Relaxed point defects in AgAl2LiZn3MgO8 (P2)

Each is one defect in a periodic cell, named by the atoms that it adds and removes. Nearby atoms may have rearranged, and its site needn't be the most stable one. Unless it was free, the lattice is the bulk crystal's, which may come from another functional.

O in place of one Mg atom (Ag5Al10Li5Mg4O41Zn15, charge -4), loosely relaxed in r2SCAN:
80
Lattice="0.0019 -8.4773 -4.6786 4.6813 0 -9.3509 9.3529 0 4.6911" pbc="T T T"
Zn 4.671 -6.31 -11.751
Al 7.062 -8.413 -11.737
O 6.039 -7.384 -10.736
O 5.783 -3.278 -10.402
Zn 7.031 -6.265 -9.466
Al 4.739 -4.28 -9.417
Zn 11.626 -6.282 -9.313
O 3.711 -3.3 -8.381
O 5.814 -5.177 -8.329
O 8.349 -3.19 -8.328
O 10.307 -5.266 -8.244
O 7.926 -7.309 -8.065
O 12.603 -7.364 -7.993
O 6.182 -1.106 -8.046
O 3.342 -7.266 -7.845
Al 6.945 -8.413 -7.097
Zn 4.82 -2.222 -7.094
Zn 9.46 -2.096 -7.08
Zn 9.31 -6.395 -6.982
Zn 4.771 -6.215 -7.015
Li 2.634 -4.277 -7.026
Li 7.081 -4.21 -7.036
Al 2.356 -8.372 -6.852
Li 11.588 -4.424 -6.889
O 3.485 -1.158 -6.3
O 10.719 -7.469 -6.119
O 6.085 -7.276 -6.057
O 8.046 -1.055 -6.091
O 12.611 -1.12 -5.957
O 1.503 -7.178 -5.884
O 8.262 -5.195 -5.805
O 3.851 -5.127 -5.708
O 5.869 -3.198 -5.708
O 10.377 -3.237 -5.744
O 13.035 -5.351 -5.639
Zn 11.717 -6.484 -4.711
Zn 2.365 -5.925 -4.696
Al 9.333 -4.254 -4.745
Mg 11.714 -2.257 -4.679
Mg 7.115 -2.085 -4.662
Ag 4.331 -0.088 -4.684
Zn 7.122 -6.334 -4.631
Al 4.816 -4.141 -4.623
Ag 9.448 -0.055 -4.56
Ag 4.761 -8.41 -4.549
O 10.368 -5.377 -3.925
O 8.35 -3.264 -3.657
O 5.866 -5.186 -3.622
O 1.048 -5.118 -3.512
O 3.816 -3.35 -3.462
O 6 -1.032 -3.425
O 3.301 -7.205 -3.298
O 10.75 -1.299 -3.269
O 8.065 -7.207 -3.147
Zn 4.724 -6.191 -2.367
Li 2.361 -4.074 -2.442
Al 11.714 -0.112 -2.374
Al 7.108 -8.424 -2.297
Li 7.06 -4.239 -2.283
Zn 4.754 -2.151 -2.305
Zn 9.532 -5.968 -2.187
Zn 9.512 -2.426 -2.131
O 7.84 -1.043 -1.511
O 6.002 -7.363 -1.389
O 10.451 -4.315 -1.439
O 3.403 -1.049 -1.317
O 3.686 -5.161 -1.034
O 5.809 -3.209 -0.951
O 8.122 -5.149 -0.918
O 9.409 -2.404 -0.217
Ag 9.391 -8.405 -0.057
Mg 2.38 -2.16 -0.077
Al 4.729 -4.198 0.028
Al 9.351 -4.155 0.038
Mg 7.337 -2.242 0.017
Ag 9.284 -0.04 0.05
O 6.238 -1.102 1.34
O 8.103 -3.598 1.399
O 10.524 -0.866 1.796
Zn 9.316 -2.267 2.197

O in place of one Mg atom (Ag5Al10Li5Mg4O41Zn15, charge -1, atomic moments summing to 0.9 μB), loosely relaxed in r2SCAN:
80
Lattice="0.0019 -8.4773 -4.6786 4.6813 0 -9.3509 9.3529 0 4.6911" pbc="T T T"
Al 7.009 -8.448 -11.695
Zn 4.69 -6.311 -11.692
O 6.021 -7.375 -10.7
O 5.745 -3.296 -10.363
O 8.333 -5.228 -10.347
Ag 9.405 -8.351 -9.484
Zn 7.017 -6.32 -9.376
Mg 7.035 -2.183 -9.369
Al 4.696 -4.288 -9.349
Al 9.362 -4.232 -9.32
O 5.76 -5.234 -8.296
O 10.399 -5.199 -8.265
O 3.649 -3.294 -8.341
O 8.321 -3.234 -8.299
O 8.01 -7.357 -7.978
O 3.338 -7.331 -7.95
O 12.58 -7.227 -7.976
O 6.119 -1.104 -8.034
Zn 4.725 -2.198 -7.061
Al 7.042 -8.454 -7.009
Al 11.694 -8.44 -7.031
Zn 4.716 -6.29 -6.997
Zn 9.399 -6.331 -6.999
Li 2.483 -4.263 -7.037
Li 7.038 -4.276 -7.01
Li 11.697 -4.284 -6.985
Zn 9.375 -2.165 -7
Al 2.379 -8.376 -6.901
O 3.453 -1.02 -6.302
O 7.972 -1.108 -6.058
O 10.679 -7.43 -5.977
O 6.102 -7.344 -6.036
O 1.463 -7.183 -5.966
O 12.62 -1.115 -5.964
O 3.693 -5.193 -5.725
O 8.344 -5.235 -5.744
O 12.981 -5.245 -5.697
O 5.769 -3.272 -5.745
O 10.415 -3.241 -5.694
Zn 11.697 -6.35 -4.66
Zn 7.118 -6.339 -4.657
Al 9.369 -4.254 -4.695
Al 4.734 -4.227 -4.662
Mg 6.994 -2.155 -4.719
Ag 4.684 -8.425 -4.619
Zn 2.394 -6.153 -4.598
Mg 11.704 -2.186 -4.627
Ag 4.55 -0.362 -4.613
O 5.844 -5.246 -3.676
O 8.275 -3.259 -3.715
O 1.03 -5.159 -3.607
O 10.414 -5.214 -3.639
O 3.78 -3.449 -3.457
O 8.162 -7.466 -3.374
O 6.126 -1.143 -3.259
O 10.717 -1.065 -3.348
O 3.308 -7.276 -3.242
Zn 9.283 -2.083 -2.551
Zn 4.705 -6.174 -2.361
Li 2.341 -4.137 -2.427
Al 7.094 -8.463 -2.339
Zn 9.392 -6.262 -2.296
Li 7.028 -4.235 -2.349
Zn 4.656 -2.207 -2.336
O 6.165 -7.238 -1.47
O 10.298 -3.406 -1.411
O 8.009 -1.11 -1.358
O 3.33 -1.094 -1.334
O 8.337 -5.135 -1.036
O 5.745 -3.259 -0.994
O 10.544 -2.569 -0.179
Ag 9.358 -8.352 0.025
Zn 7.033 -6.184 -0.022
Mg 6.996 -2.185 0.029
Al 9.385 -4.127 0.052
Ag 9.493 -0.528 0.093
O 8.224 -3.279 1.104
O 6.102 -1.108 1.398
O 10.545 -0.936 1.772
Zn 9.299 -2.247 2.446

O in place of one Mg atom (Ag5Al10Li5Mg4O41Zn15, charge -3, atomic moments summing to 0.9 μB), relaxed in r2SCAN:
80
Lattice="0.0019 -8.4773 -4.6786 4.6813 0 -9.3509 9.3529 0 4.6911" pbc="T T T"
Zn 4.679 -6.301 -11.757
Al 7.035 -8.403 -11.732
O 6.018 -7.368 -10.73
O 8.339 -5.202 -10.357
O 5.778 -3.269 -10.383
Zn 7.024 -6.314 -9.416
Al 4.731 -4.286 -9.407
Ag 9.453 -8.467 -9.298
Al 9.36 -4.221 -9.302
O 3.706 -3.296 -8.379
O 5.791 -5.203 -8.334
O 8.311 -3.202 -8.308
O 10.331 -5.235 -8.23
O 7.947 -7.348 -8.009
O 12.553 -7.317 -7.956
O 6.146 -1.083 -8.047
O 3.333 -7.292 -7.927
Zn 4.791 -2.2 -7.075
Al 6.962 -8.405 -6.999
Zn 9.347 -6.396 -6.972
Zn 4.727 -6.237 -7.038
Li 2.686 -4.321 -7.046
Li 11.668 -4.347 -6.972
Li 7.039 -4.238 -7.03
Zn 9.389 -2.113 -7.034
Al 2.37 -8.355 -6.884
O 3.463 -1.123 -6.279
O 6.05 -7.24 -6.051
O 8.006 -1.045 -6.072
O 10.651 -7.531 -6.042
O 12.64 -1.089 -5.958
O 1.494 -7.173 -5.925
O 8.26 -5.201 -5.821
O 10.407 -3.244 -5.766
O 13.01 -5.291 -5.694
O 3.837 -5.151 -5.705
O 5.847 -3.197 -5.701
Zn 11.712 -6.463 -4.757
Al 9.351 -4.272 -4.788
Zn 2.357 -5.949 -4.684
Mg 11.733 -2.243 -4.7
Mg 7.109 -2.099 -4.658
Ag 4.739 -8.395 -4.564
Zn 7.107 -6.313 -4.635
Al 4.8 -4.155 -4.625
Ag 4.494 -0.225 -4.648
O 10.364 -5.381 -3.93
O 8.386 -3.262 -3.686
O 5.87 -5.177 -3.615
O 1.028 -5.09 -3.539
O 3.792 -3.379 -3.459
O 8.114 -7.299 -3.253
O 3.284 -7.2 -3.29
O 10.767 -1.258 -3.332
O 6.092 -1.098 -3.305
Zn 4.708 -6.178 -2.368
Li 2.357 -4.106 -2.427
Al 11.68 -0.097 -2.352
Al 7.1 -8.416 -2.306
Li 7.03 -4.217 -2.284
Zn 9.694 -2.591 -2.317
Zn 4.702 -2.167 -2.309
Zn 9.509 -5.985 -2.222
O 10.477 -4.333 -1.492
O 6.056 -7.299 -1.409
O 3.375 -1.044 -1.325
O 7.771 -0.944 -1.224
O 8.147 -5.089 -0.945
O 5.742 -3.228 -0.946
O 9.792 -2.355 -0.439
Mg 2.37 -2.143 -0.051
Ag 9.37 -8.29 -0.008
Zn 6.972 -6.232 0.025
Al 9.402 -4.086 -0.007
Mg 7.106 -2.228 0.073
Ag 9.286 -0.411 0.174
O 8.183 -3.411 1.254
O 6.146 -1.093 1.416
O 10.543 -0.891 1.781
Zn 9.313 -2.245 2.361

O in place of one Zn atom (Ag5Al10Li5Mg5O41Zn14, charge -2), loosely relaxed in r2SCAN:
80
Lattice="0.0019 -8.4773 -4.6786 4.6813 0 -9.3509 9.3529 0 4.6911" pbc="T T T"
Al 7.046 -8.432 -11.663
Zn 4.673 -6.245 -11.719
O 6.074 -7.291 -10.729
O 6.249 -3.759 -10.393
O 5.191 -2.615 -10.224
Ag 4.593 -8.4 -9.402
Zn 6.984 -6.184 -9.355
Al 4.682 -4.159 -9.368
Ag 4.681 -0.187 -9.386
Ag 9.447 -8.37 -9.326
O 10.361 -5.226 -8.317
O 8.326 -3.222 -8.314
O 5.722 -5.126 -8.249
O 3.55 -3.348 -8.227
O 7.93 -7.303 -7.987
O 12.637 -7.31 -7.957
O 3.343 -7.224 -7.935
O 6.138 -1.117 -7.937
Al 2.378 -8.444 -7.069
Al 6.966 -8.444 -7.051
Zn 4.68 -2.183 -7.083
Al 11.677 -8.455 -7.006
Zn 9.36 -6.299 -7.007
Zn 4.7 -6.205 -7.002
Li 7.036 -4.214 -7.027
Li 11.801 -4.156 -7.025
Zn 9.37 -2.176 -6.985
O 1.386 -7.367 -6.082
O 6.037 -7.32 -6.061
O 3.313 -1.14 -6.123
O 10.709 -7.34 -6.028
O 8.002 -1.077 -6.01
O 12.354 -0.936 -5.795
O 3.625 -5.193 -5.703
O 8.287 -5.198 -5.737
O 13.013 -5.187 -5.702
O 10.383 -3.264 -5.681
O 5.754 -3.225 -5.742
Mg 2.347 -2.21 -4.759
Zn 2.31 -6.314 -4.731
Zn 7.032 -6.308 -4.684
Zn 11.703 -6.282 -4.692
Al 4.707 -4.21 -4.721
Al 9.334 -4.25 -4.668
Mg 7.02 -2.145 -4.684
Mg 11.662 -2.206 -4.599
O 1.035 -5.24 -3.706
O 5.754 -5.169 -3.676
O 3.654 -3.25 -3.697
O 10.373 -5.24 -3.641
O 8.28 -3.254 -3.647
O 1.635 -0.972 -3.541
O 7.957 -7.39 -3.351
O 6.026 -1.095 -3.353
O 3.286 -7.302 -3.312
O 10.685 -1.139 -3.229
Li 2.424 -4.338 -2.574
Zn 9.347 -6.383 -2.379
Zn 4.664 -6.219 -2.404
Zn 4.651 -2.175 -2.37
Al 6.966 -8.438 -2.316
Li 7.02 -4.274 -2.33
Li 11.656 -4.313 -2.33
Zn 9.316 -2.203 -2.3
O 6.011 -7.211 -1.455
O 3.292 -1.115 -1.399
O 7.865 -1.132 -1.414
O 8.321 -5.279 -1.134
O 3.653 -5.216 -1.069
O 10.387 -3.309 -1.062
O 5.686 -3.243 -1.069
Zn 7.023 -6.263 -0.005
Al 9.294 -4.264 -0.026
Al 4.666 -4.227 -0.01
Mg 2.326 -2.166 -0.043
Mg 6.981 -2.191 0.019
Ag 9.312 -0.348 0.04
Ag 4.661 -0.029 0
O 8.113 -3.43 0.892
O 6.041 -1.115 1.381

O in place of one Zn atom (Ag5Al10Li5Mg5O41Zn14, charge -4), loosely relaxed in r2SCAN:
80
Lattice="0.0019 -8.4773 -4.6786 4.6813 0 -9.3509 9.3529 0 4.6911" pbc="T T T"
Ag 4.941 -7.749 -13.02
Al 7.137 -8.439 -11.624
O 6.341 -7.47 -10.437
O 8.342 -5.187 -10.363
O 5.753 -3.228 -10.283
Ag 4.538 -8.449 -9.833
Ag 9.43 -8.462 -9.32
Zn 11.823 -6.483 -9.322
Al 4.642 -4.161 -9.263
Mg 7.036 -2.135 -9.301
Zn 7.058 -6.218 -9.226
O 12.111 -8.348 -8.488
O 10.44 -5.248 -8.342
O 8.357 -3.241 -8.31
O 3.645 -3.079 -8.27
O 5.757 -5.116 -8.226
O 3.353 -7.447 -8
O 8.064 -7.294 -7.878
O 6.126 -1.062 -7.94
Li 12.295 -4.772 -7.193
Zn 4.639 -6.278 -7.066
Al 7.026 -8.418 -7.007
Zn 9.479 -6.251 -6.984
Li 7.067 -4.197 -6.989
Zn 9.465 -2.223 -6.978
Zn 4.653 -2.085 -6.944
O 10.798 -7.393 -6.07
O 1.419 -7.333 -6.065
O 6.07 -7.256 -6.083
O 8.068 -1.171 -6.076
O 3.032 -1.37 -5.923
O 8.383 -5.158 -5.754
O 3.682 -5.145 -5.782
O 5.806 -3.218 -5.769
O 12.903 -5.117 -5.468
O 10.385 -3.057 -5.517
Ag 4.711 -8.419 -4.695
Zn 7.098 -6.251 -4.71
Al 4.757 -4.203 -4.733
Mg 7.008 -2.082 -4.699
Zn 11.714 -6.315 -4.648
Zn 2.313 -6.182 -4.647
Al 9.364 -4.163 -4.635
Mg 11.732 -1.832 -4.565
Mg 2.179 -2.663 -4.517
O 1.598 -4.612 -3.773
O 5.744 -5.24 -3.697
O 8.106 -3.342 -3.687
O 3.888 -3.145 -3.666
O 10.37 -5.227 -3.641
O 8.015 -7.367 -3.39
O 6.074 -0.997 -3.352
O 3.342 -7.292 -3.288
O 1.448 -1.249 -3.259
O 10.303 -1.41 -3.1
Al 7.07 -8.475 -2.382
Li 6.952 -4.314 -2.391
Li 11.585 -4.122 -2.389
Zn 9.356 -6.294 -2.307
Zn 4.7 -6.237 -2.341
Zn 4.764 -2.082 -2.337
Al 11.413 -0.319 -2.29
Al 2.338 -0.036 -2.331
Zn 9.026 -2.458 -2.189
Li 2.255 -4.339 -2.107
O 6.053 -7.344 -1.48
O 8.21 -5.146 -1.267
O 3.31 -1.131 -1.332
O 7.833 -1.103 -1.291
O 10.225 -3.431 -1.105
O 5.735 -3.229 -1.028
Al 4.731 -4.234 0.015
Ag 9.445 -0.168 0.025
Al 9.301 -4.487 0.125
Mg 7.027 -2.234 0.069
O 8.352 -3.234 1.028
O 8.66 -5.87 1.095
O 6.067 -1.117 1.348
Zn 9.338 -2.245 2.397
O 8.036 -1.099 3.22

O in place of one Zn atom (Ag5Al10Li5Mg5O41Zn14, charge -1, atomic moments summing to 0.9 μB), loosely relaxed in r2SCAN:
80
Lattice="0.0019 -8.4773 -4.6786 4.6813 0 -9.3509 9.3529 0 4.6911" pbc="T T T"
Al 7.045 -8.415 -11.659
Zn 4.676 -6.241 -11.72
O 6.058 -7.291 -10.726
O 6.23 -3.7 -10.389
O 5.155 -2.584 -10.259
Ag 4.591 -8.392 -9.371
Zn 6.979 -6.185 -9.352
Al 4.675 -4.153 -9.38
Ag 9.436 -8.367 -9.346
Ag 4.622 -0.302 -9.34
O 10.379 -5.233 -8.315
O 5.712 -5.121 -8.263
O 8.33 -3.228 -8.306
O 3.553 -3.326 -8.242
O 12.678 -7.384 -8
O 7.937 -7.299 -7.992
O 6.113 -1.077 -7.96
O 3.317 -7.213 -7.914
Al 6.967 -8.431 -7.053
Zn 4.684 -2.217 -7.05
Al 2.371 -8.439 -7.048
Zn 9.364 -6.299 -7.014
Zn 4.697 -6.195 -7.003
Li 7.04 -4.234 -7.024
Li 11.792 -4.15 -7.043
Zn 9.363 -2.179 -6.983
O 6.033 -7.314 -6.062
O 3.324 -1.152 -6.113
O 1.332 -7.429 -6.031
O 10.733 -7.36 -6.043
O 7.986 -1.082 -6.025
O 12.372 -0.89 -5.787
O 3.611 -5.19 -5.705
O 8.301 -5.212 -5.736
O 13.008 -5.186 -5.72
O 10.385 -3.265 -5.688
O 5.757 -3.238 -5.739
Zn 2.298 -6.313 -4.737
Zn 7.037 -6.308 -4.684
Zn 11.711 -6.274 -4.69
Al 9.338 -4.254 -4.668
Al 4.704 -4.222 -4.714
Mg 2.357 -2.216 -4.746
Mg 7.02 -2.149 -4.682
Mg 11.643 -2.212 -4.61
O 1.028 -5.237 -3.704
O 5.757 -5.181 -3.675
O 3.655 -3.255 -3.688
O 10.379 -5.245 -3.639
O 8.283 -3.257 -3.648
O 1.62 -0.951 -3.54
O 7.993 -7.416 -3.374
O 3.283 -7.294 -3.313
O 6.036 -1.1 -3.341
O 10.682 -1.144 -3.244
Li 2.416 -4.331 -2.564
Zn 9.358 -6.381 -2.374
Zn 4.654 -6.207 -2.398
Zn 4.658 -2.181 -2.368
Al 6.963 -8.412 -2.337
Li 7.021 -4.281 -2.331
Li 11.659 -4.298 -2.331
Zn 9.308 -2.209 -2.313
Al 11.686 -0.014 -2.334
O 6.02 -7.2 -1.462
O 3.294 -1.116 -1.4
O 7.889 -1.092 -1.393
O 8.33 -5.286 -1.127
O 3.642 -5.208 -1.06
O 10.383 -3.286 -1.058
O 5.692 -3.244 -1.066
Zn 7.026 -6.257 -0.012
Al 9.295 -4.251 -0.026
Al 4.673 -4.23 -0.005
Mg 2.355 -2.165 -0.031
Mg 6.974 -2.184 0.011
Ag 9.367 -0.346 0.004
Ag 4.667 -0.016 0.008
O 8.122 -3.402 0.89
O 6.051 -1.119 1.398

O in place of one Zn atom (Ag5Al10Li5Mg5O41Zn14, charge -3, atomic moments summing to 0.9 μB), loosely relaxed in r2SCAN:
80
Lattice="0.0019 -8.4773 -4.6786 4.6813 0 -9.3509 9.3529 0 4.6911" pbc="T T T"
Ag 4.875 -7.545 -12.691
Al 7.19 -8.467 -11.626
O 6.29 -7.432 -10.567
O 5.751 -3.224 -10.295
Ag 4.566 -8.436 -9.684
Ag 9.458 -8.462 -9.316
Zn 7.036 -6.222 -9.294
Al 4.657 -4.181 -9.277
Mg 6.985 -2.098 -9.286
O 12.31 -8.355 -8.429
O 10.395 -5.237 -8.352
O 8.326 -3.217 -8.318
O 3.669 -3.109 -8.262
O 13.183 -5.824 -8.22
O 5.768 -5.139 -8.245
O 3.317 -7.43 -7.963
O 8.035 -7.311 -7.942
O 6.054 -0.967 -7.927
Zn 4.654 -6.281 -7.071
Li 12.165 -4.659 -7.136
Al 7.023 -8.428 -7.029
Zn 9.446 -6.273 -7.009
Li 7.063 -4.217 -6.997
Zn 9.483 -2.257 -6.986
Zn 4.66 -2.098 -6.938
O 10.811 -7.386 -6.105
O 6.081 -7.266 -6.093
O 8.08 -1.194 -6.064
O 1.378 -7.368 -6.001
O 3.082 -1.366 -5.9
O 8.384 -5.176 -5.756
O 3.692 -5.149 -5.789
O 5.796 -3.217 -5.748
O 12.915 -5.134 -5.482
O 10.421 -3.108 -5.543
Ag 4.726 -8.461 -4.732
Zn 7.096 -6.26 -4.711
Zn 11.717 -6.316 -4.657
Zn 2.365 -6.213 -4.706
Al 4.748 -4.211 -4.72
Mg 7.024 -2.115 -4.689
Al 9.384 -4.193 -4.643
Mg 11.781 -1.894 -4.579
Mg 2.184 -2.607 -4.529
O 1.527 -4.76 -3.773
O 5.755 -5.236 -3.69
O 8.159 -3.335 -3.683
O 10.38 -5.247 -3.628
O 3.824 -3.207 -3.631
O 8.012 -7.368 -3.381
O 6.062 -1.023 -3.36
O 3.357 -7.321 -3.314
O 1.426 -1.232 -3.267
O 10.402 -1.375 -3.143
Zn 4.697 -6.231 -2.357
Li 6.975 -4.3 -2.389
Li 11.615 -4.159 -2.377
Zn 9.362 -6.315 -2.301
Zn 4.733 -2.101 -2.339
Al 11.486 -0.312 -2.264
Al 2.307 -0.035 -2.307
Li 2.314 -4.281 -2.177
Zn 9.097 -2.427 -2.217
O 6.052 -7.354 -1.469
O 8.225 -5.156 -1.253
O 3.286 -1.142 -1.334
O 7.866 -1.107 -1.334
O 10.246 -3.408 -1.081
O 3.653 -5.186 -1.04
O 5.728 -3.227 -1.034
Zn 7.069 -6.428 -0.023
Al 4.695 -4.214 0.001
Mg 7.031 -2.219 0.038
Ag 9.442 -0.133 0.004
Al 9.282 -4.476 0.118
O 8.344 -3.225 1.02
O 6.068 -1.124 1.343
Al 7.067 -0.009 2.293
Zn 9.333 -2.239 2.395
O 8.025 -1.106 3.225

O in place of one Al atom (Ag5Al9Li5Mg5O41Zn15, charge +1, atomic moments summing to 1.8 μB), relaxed in r2SCAN:
80
Lattice="0.0019 -8.4773 -4.6786 4.6813 0 -9.3509 9.3529 0 4.6911" pbc="T T T"
Zn 4.626 -6.195 -11.746
O 5.932 -7.007 -10.581
O 5.738 -3.24 -10.387
Ag 4.711 -8.339 -9.494
Al 4.679 -4.218 -9.354
Zn 7.084 -6.159 -9.295
Ag 4.848 -0.138 -9.211
O 8.393 -3.288 -8.365
O 10.463 -5.223 -8.309
O 5.732 -5.138 -8.256
O 3.595 -3.249 -8.336
O 12.708 -7.392 -7.984
O 3.328 -7.332 -8.003
O 7.992 -7.33 -7.993
O 6.147 -1.535 -7.859
Al 7.003 -8.454 -7.05
Zn 9.487 -2.271 -7.117
Al 11.684 -8.472 -7.02
Al 2.363 -8.45 -7.012
Zn 9.369 -6.274 -7.023
Zn 4.676 -6.237 -7.008
Li 7.026 -4.183 -6.991
Li 11.715 -4.245 -7.02
O 6.978 -0.706 -6.995
Zn 4.535 -2.334 -6.897
O 7.865 -1.521 -6.164
O 1.347 -7.36 -6.06
O 10.748 -7.32 -6.063
O 6.025 -7.373 -6.042
O 3.248 -1.135 -6.025
O 3.574 -5.206 -5.73
O 8.306 -5.194 -5.74
O 12.953 -5.151 -5.718
O 10.416 -3.241 -5.706
O 5.65 -3.322 -5.644
Ag 9.162 -0.12 -4.827
Zn 2.241 -6.268 -4.692
Zn 7.027 -6.27 -4.691
Zn 11.683 -6.26 -4.682
Al 9.348 -4.223 -4.682
Mg 2.311 -2.202 -4.657
Mg 11.687 -2.14 -4.676
Al 4.614 -4.303 -4.612
Mg 6.896 -2.277 -4.591
Ag 4.555 -8.196 -4.547
O 1.006 -5.146 -3.666
O 5.739 -5.223 -3.602
O 10.39 -5.2 -3.632
O 3.599 -3.264 -3.598
O 8.297 -3.247 -3.646
O 7.969 -7.322 -3.299
O 3.267 -7.111 -3.291
O 1.429 -1.131 -3.274
O 6.01 -1.081 -3.338
O 10.706 -1.068 -3.349
Li 2.328 -4.312 -2.351
Zn 9.356 -2.152 -2.367
Al 7.033 -8.454 -2.325
Zn 4.703 -6.307 -2.281
Zn 9.345 -6.277 -2.341
Li 7.029 -4.277 -2.323
Li 11.639 -4.262 -2.338
Zn 4.68 -2.174 -2.338
O 7.96 -1.098 -1.414
O 6.04 -7.384 -1.328
O 3.362 -1.041 -1.325
O 3.682 -5.172 -1.052
O 5.778 -3.223 -1.059
O 10.379 -3.225 -1.056
O 8.291 -5.209 -1.047
Mg 2.459 -2.264 -0.084
Zn 7.051 -6.333 0.011
Al 4.774 -4.247 -0.031
Al 9.314 -4.187 -0.026
Mg 7.026 -2.109 -0.026
Ag 9.373 -0.029 0.01
O 8.282 -3.203 1.026
O 6.041 -1.041 1.328
Zn 9.355 -2.172 2.345
O 7.993 -1.094 3.324

O in place of one Al atom (Ag5Al9Li5Mg5O41Zn15, charge -1), loosely relaxed in r2SCAN:
80
Lattice="0.0019 -8.4773 -4.6786 4.6813 0 -9.3509 9.3529 0 4.6911" pbc="T T T"
Zn 4.695 -6.25 -11.679
O 6.016 -7.019 -10.61
O 5.73 -3.269 -10.392
Ag 4.745 -8.387 -9.579
Zn 7.045 -6.183 -9.305
Al 4.669 -4.218 -9.335
Ag 4.9 -0.14 -9.148
O 10.495 -5.212 -8.275
O 8.421 -3.286 -8.329
O 3.59 -3.22 -8.325
O 5.725 -5.091 -8.214
O 12.708 -7.391 -7.968
O 3.297 -7.344 -7.966
O 8.024 -7.334 -7.984
O 6.119 -1.616 -7.877
O 7.11 -0.748 -7.177
Zn 9.5 -2.252 -7.094
Al 2.35 -8.474 -7
Al 11.683 -8.464 -7.006
Al 6.998 -8.425 -7.04
Zn 4.658 -6.258 -7.01
Zn 9.369 -6.265 -7.013
Li 7.002 -4.178 -6.975
Li 11.737 -4.243 -6.995
Zn 4.532 -2.328 -6.861
O 7.874 -1.522 -6.162
O 6.065 -7.297 -6.067
O 10.753 -7.307 -6.053
O 1.33 -7.379 -6.048
O 3.183 -1.172 -6.017
O 3.573 -5.134 -5.783
O 8.324 -5.18 -5.724
O 12.929 -5.125 -5.7
O 10.438 -3.232 -5.685
O 5.659 -3.306 -5.623
Ag 9.135 -0.086 -4.878
Ag 9.378 -8.476 -4.663
Zn 2.275 -6.252 -4.688
Zn 7.006 -6.261 -4.677
Zn 11.723 -6.275 -4.656
Al 9.363 -4.212 -4.67
Mg 11.701 -2.115 -4.669
Ag 4.566 -8.338 -4.577
Al 4.621 -4.314 -4.611
Mg 2.298 -2.229 -4.626
Mg 6.886 -2.236 -4.591
O 0.974 -5.145 -3.676
O 8.315 -3.208 -3.656
O 5.797 -5.152 -3.587
O 10.393 -5.195 -3.615
O 3.59 -3.297 -3.592
O 3.383 -6.985 -3.388
O 10.697 -1.041 -3.357
O 7.974 -7.31 -3.291
O 1.391 -1.135 -3.281
O 6.017 -1.09 -3.289
Zn 9.356 -2.117 -2.361
Al 7.049 -8.447 -2.31
Zn 4.702 -6.277 -2.289
Zn 9.359 -6.282 -2.328
Li 2.338 -4.446 -2.342
Li 7.03 -4.252 -2.325
Li 11.652 -4.243 -2.339
Zn 4.675 -2.202 -2.34
O 3.31 -1.141 -1.376
O 7.962 -1.075 -1.402
O 6.068 -7.37 -1.315
O 8.278 -5.2 -1.061
O 10.351 -3.214 -1.051
O 3.707 -5.156 -0.999
O 5.795 -3.225 -1.039
Mg 2.462 -2.315 -0.077
Zn 7.069 -6.335 0.028
Al 4.797 -4.245 0.003
Al 9.297 -4.195 -0.022
Mg 7.035 -2.099 -0.023
O 8.279 -3.196 1.026
O 6.117 -1.093 1.376
Zn 9.354 -2.19 2.366
O 8.024 -1.071 3.351

O in place of one Al atom (Ag5Al9Li5Mg5O41Zn15, charge -3), loosely relaxed in r2SCAN:
80
Lattice="0.0019 -8.4773 -4.6786 4.6813 0 -9.3509 9.3529 0 4.6911" pbc="T T T"
Zn 4.692 -6.309 -11.705
O 6.042 -7.124 -10.604
O 5.785 -3.288 -10.441
O 8.365 -5.299 -10.263
Al 4.669 -4.168 -9.381
Zn 11.711 -6.393 -9.3
Al 9.44 -4.276 -9.32
Mg 7.068 -2.176 -9.333
Zn 7.014 -6.203 -9.161
O 3.491 -3.249 -8.442
O 8.427 -3.208 -8.398
O 10.484 -5.232 -8.26
O 5.688 -5.091 -8.269
O 7.994 -7.405 -7.972
O 12.722 -7.41 -7.958
O 3.341 -7.348 -8.011
O 5.884 -1.574 -7.98
O 8.482 -0.135 -7.315
Al 11.683 -8.471 -7.004
Al 2.383 -8.449 -7.009
Zn 9.33 -6.31 -7.04
Zn 4.64 -6.149 -7.015
Li 11.706 -4.217 -6.979
Zn 4.489 -2.359 -6.96
Zn 9.366 -2.036 -7.027
Li 7.08 -3.732 -6.852
O 1.339 -7.307 -6.146
O 6.023 -7.317 -6.07
O 10.751 -7.304 -6.061
Ag 6.938 -0.523 -6.054
O 3.224 -1.094 -5.971
O 3.441 -5.066 -5.943
O 8.371 -5.136 -5.765
O 7.882 -2.254 -5.753
O 13.009 -5.189 -5.745
O 10.509 -3.188 -5.749
O 5.359 -3.339 -5.597
Zn 2.263 -6.211 -4.797
Zn 11.73 -6.254 -4.695
Zn 7.031 -6.134 -4.707
Al 9.394 -4.11 -4.723
Mg 11.681 -2.01 -4.724
Ag 9.413 -8.471 -4.629
Mg 2.382 -2.242 -4.627
Ag 4.754 -0.095 -4.612
Al 4.49 -4.506 -4.494
Ag 4.74 -8.132 -4.449
Mg 6.757 -2.857 -4.287
O 3.866 -6.113 -3.725
O 10.434 -5.189 -3.71
O 6.096 -4.778 -3.69
O 1.019 -5.211 -3.636
O 3.538 -3.327 -3.48
O 8.453 -3.406 -3.391
O 7.977 -7.249 -3.336
O 1.462 -1.135 -3.278
O 10.729 -1.054 -3.323
O 6.052 -1.252 -3.193
Li 11.62 -4.165 -2.454
Zn 9.349 -6.169 -2.41
Zn 9.412 -2.09 -2.351
Al 7.086 -8.412 -2.341
Li 2.405 -4.455 -2.313
Al 7.012 -0.018 -2.337
Li 7.092 -4.382 -2.164
Zn 4.608 -2.257 -2.229
Zn 4.404 -6.792 -1.974
O 6.107 -7.419 -1.286
O 7.99 -1.091 -1.34
O 3.355 -1.014 -1.288
O 8.342 -5.267 -0.965
O 5.8 -3.297 -1.011
O 10.387 -3.215 -0.981
Al 9.351 -4.219 0.03
Mg 7.059 -2.175 -0.014
Ag 0.374 -0.042 0.163
O 8.317 -3.228 1.059
O 6.201 -1.058 1.295
Zn 9.398 -2.168 2.373
O 8.082 -1.029 3.296
